Relaxed crystal structures

LaZrAs (I4/mmm), no spin, relaxed in r2SCAN:
{"group": "I4/mmm", "cell": {"a": 4.21, "c": 16.837}, "sites": [["La", "4e", 0, 0, 0.3228], ["Zr", "4c", 0, 0.5, 0], ["As", "4e", 0, 0, 0.1194]]}

La3PtAu2As3 (P-6m2), relaxed in r2SCAN:
{"group": "P-6m2", "cell": {"a": 4.428, "c": 12.469}, "sites": [["La", "1b", 0, 0, 0.5], ["La", "2g", 0, 0, 0.1596], ["Pt", "1e", "2/3", "1/3", 0], ["As", "1c", "1/3", "2/3", 0], ["Au", "2h", "1/3", "2/3", 0.3624], ["As", "2i", "2/3", "1/3", 0.3106]]}

CsZr5As3 (Cmcm), relaxed in r2SCAN:
{"group": "Cmcm", "cell": {"a": 3.892, "b": 15.444, "c": 15.006}, "sites": [["Cs", "4c", 0, 0.1526, 0.25], ["Zr", "4a", 0, 0, 0], ["Zr", "8f", 0, 0.438, 0.1472], ["Zr", "8f", 0, 0.8012, 0.0645], ["As", "4c", 0, 0.8522, 0.25], ["As", "8f", 0, 0.62, 0.0388]]}

La3HfGe2As3 (P63/mcm), relaxed in r2SCAN:
{"group": "P6_3/mcm", "cell": {"a": 9.059, "c": 6.123}, "sites": [["La", "6g", 0.6184, 0, 0.25], ["Hf", "2b", 0, 0, 0], ["As", "6g", 0.2509, 0, 0.25], ["Ge", "4d", "1/3", "2/3", 0]]}

La3HfAs5 (P63/mcm), no spin, relaxed in r2SCAN:
{"group": "P6_3/mcm", "cell": {"a": 9.08, "c": 6.084}, "sites": [["La", "6g", 0.6178, 0, 0.25], ["Hf", "2b", 0, 0, 0], ["As", "6g", 0.2492, 0, 0.25], ["As", "4d", "1/3", "2/3", 0]]}

La3PtAu2As3 (P3m1), relaxed in r2SCAN:
{"group": "P3m1", "cell": {"a": 4.5, "c": 13.448}, "sites": [["Pt", "1a", 0, 0, 0], ["La", "1a", 0, 0, 0.2122], ["As", "1a", 0, 0, 0.6987], ["Au", "1c", "2/3", "1/3", 0.3058], ["La", "1c", "2/3", "1/3", 0.5309], ["As", "1c", "2/3", "1/3", 0.021], ["Au", "1b", "1/3", "2/3", 0.6632], ["La", "1b", "1/3", "2/3", 0.8863], ["As", "1b", "1/3", "2/3", 0.4066]]}

LuY2As3 (P-3m1), relaxed in r2SCAN:
{"group": "P-3m1", "cell": {"a": 4.084, "c": 10.003}, "sites": [["Lu", "1a", 0, 0, 0], ["Y", "2d", "1/3", "2/3", 0.6691], ["As", "2d", "1/3", "2/3", 0.1612], ["As", "1b", 0, 0, 0.5]]}
